Relaxed surfaces of ScPtGe (Pnma)

Miller indices refer to the conventional cell with roughly a = 6.6 Å, b = 4.2 Å, c = 7.4 Å. A slab's termination, or an adsorbate's site, needn't be the most stable one. Unless it was free, the lattice is the bulk crystal's, which may come from another functional.

A (101) slab with CO added as an adsorbate (CGe16OPt16Sc16), relaxed in RPBE with the first 24 atoms held:
50
Lattice="8.5714 0 0 0 10.0935 0 0 0 22.891" pbc="T T F"
Ge 3.214 2.409 6.205
Ge 7.5 2.409 6.205
Sc 1.071 4.294 6.342
Sc 5.357 4.294 6.342
Sc 3.214 9.426 6.449
Sc 7.5 9.426 6.449
Ge 3.214 6.199 6.518
Ge 7.5 6.199 6.518
Pt 1.071 7.437 6.607
Pt 5.357 7.437 6.607
Pt 1.071 1.404 7.053
Pt 5.357 1.404 7.053
Ge 1.071 9.285 8.284
Ge 5.357 9.285 8.284
Pt 3.214 4.303 8.354
Pt 7.5 4.303 8.354
Sc 3.214 1.199 9.148
Sc 7.5 1.199 9.148
Ge 1.071 3.209 9.106
Ge 5.357 3.209 9.106
Sc 1.071 6.206 9.143
Sc 5.357 6.206 9.143
Pt 3.214 8.38 9.258
Pt 7.5 8.38 9.258
Pt 1.074 1.743 11.173
Pt 5.345 1.742 11.173
Sc 3.213 3.867 11.229
Sc 7.501 3.877 11.239
Ge 3.22 6.882 11.271
Ge 7.505 6.867 11.262
Sc 1.08 8.909 11.259
Sc 5.365 8.911 11.264
Pt 1.086 5.78 12.003
Pt 5.355 5.782 11.997
Ge 3.209 0.752 12.133
Ge 7.492 0.801 12.095
Pt 3.233 8.634 13.338
Pt 7.534 8.646 13.261
Ge 5.375 3.867 13.742
Pt 3.243 2.611 13.768
Ge 1.1 3.861 13.758
Pt 7.519 2.616 13.885
Sc 3.23 5.749 14.036
Sc 7.514 5.746 14.022
Sc 1.019 0.668 14.08
Sc 5.376 0.663 14.1
Ge 5.384 7.624 14.139
Ge 1.083 7.637 14.164
C 7.675 0.896 15.256
O 6.656 0.686 15.925

A (101) slab with CO added as an adsorbate (CGe16OPt16Sc16), relaxed in RPBE with the first 24 atoms held:
50
Lattice="8.5714 0 0 0 10.0935 0 0 0 22.891" pbc="T T F"
Ge 3.214 2.409 6.205
Ge 7.5 2.409 6.205
Sc 1.071 4.294 6.342
Sc 5.357 4.294 6.342
Sc 3.214 9.426 6.449
Sc 7.5 9.426 6.449
Ge 3.214 6.199 6.518
Ge 7.5 6.199 6.518
Pt 1.071 7.437 6.607
Pt 5.357 7.437 6.607
Pt 1.071 1.404 7.053
Pt 5.357 1.404 7.053
Ge 1.071 9.285 8.284
Ge 5.357 9.285 8.284
Pt 3.214 4.303 8.354
Pt 7.5 4.303 8.354
Sc 3.214 1.199 9.148
Sc 7.5 1.199 9.148
Ge 1.071 3.209 9.106
Ge 5.357 3.209 9.106
Sc 1.071 6.206 9.143
Sc 5.357 6.206 9.143
Pt 3.214 8.38 9.258
Pt 7.5 8.38 9.258
Pt 1.069 1.714 11.129
Pt 5.359 1.714 11.13
Sc 3.214 3.896 11.247
Sc 1.069 8.888 11.246
Sc 5.359 8.888 11.246
Sc 7.5 3.881 11.26
Ge 3.214 6.866 11.283
Ge 7.5 6.874 11.285
Ge 3.214 0.77 12.07
Ge 7.5 0.813 12.108
Pt 1.068 5.792 12.06
Pt 5.36 5.792 12.059
Pt 3.215 8.68 13.327
Pt 7.5 8.696 13.326
Pt 3.214 2.605 13.735
Pt 7.5 2.659 13.795
Sc 1.07 0.678 13.931
Sc 5.358 0.678 13.931
Ge 1.085 3.893 13.881
Ge 5.344 3.892 13.879
Sc 3.215 5.787 14.144
Sc 7.5 5.804 14.071
Ge 1.069 7.693 14.186
Ge 5.36 7.694 14.186
C 3.229 4.91 16.276
O 3.236 4.453 17.336

A (101) slab with F added as an adsorbate (FGe16Pt16Sc16), relaxed in RPBE with the first 24 atoms held:
49
Lattice="8.5714 0 0 0 10.0935 0 0 0 22.891" pbc="T T F"
Ge 3.214 2.409 6.205
Ge 7.5 2.409 6.205
Sc 1.071 4.294 6.342
Sc 5.357 4.294 6.342
Sc 3.214 9.426 6.449
Sc 7.5 9.426 6.449
Ge 3.214 6.199 6.518
Ge 7.5 6.199 6.518
Pt 1.071 7.437 6.607
Pt 5.357 7.437 6.607
Pt 1.071 1.404 7.053
Pt 5.357 1.404 7.053
Ge 1.071 9.285 8.284
Ge 5.357 9.285 8.284
Pt 3.214 4.303 8.354
Pt 7.5 4.303 8.354
Sc 3.214 1.199 9.148
Sc 7.5 1.199 9.148
Ge 1.071 3.209 9.106
Ge 5.357 3.209 9.106
Sc 1.071 6.206 9.143
Sc 5.357 6.206 9.143
Pt 3.214 8.38 9.258
Pt 7.5 8.38 9.258
Pt 1.071 1.719 11.108
Pt 5.357 1.691 11.143
Sc 5.357 8.889 11.247
Sc 3.214 3.864 11.257
Sc 7.5 3.864 11.257
Ge 3.212 6.858 11.264
Ge 7.502 6.858 11.264
Sc 1.071 8.903 11.269
Pt 1.071 5.77 12.018
Pt 5.357 5.786 12.04
Ge 3.176 0.772 12.124
Ge 7.538 0.772 12.124
Pt 3.226 8.639 13.31
Pt 7.488 8.639 13.31
Pt 3.222 2.663 13.735
Pt 7.492 2.663 13.735
Sc 5.357 0.656 13.927
Ge 1.071 3.909 13.871
Ge 5.357 3.909 13.899
Sc 3.218 5.775 14.072
Sc 7.496 5.775 14.072
Ge 1.071 7.631 14.128
Ge 5.357 7.667 14.212
Sc 1.071 0.689 14.261
F 1.071 0.608 16.117
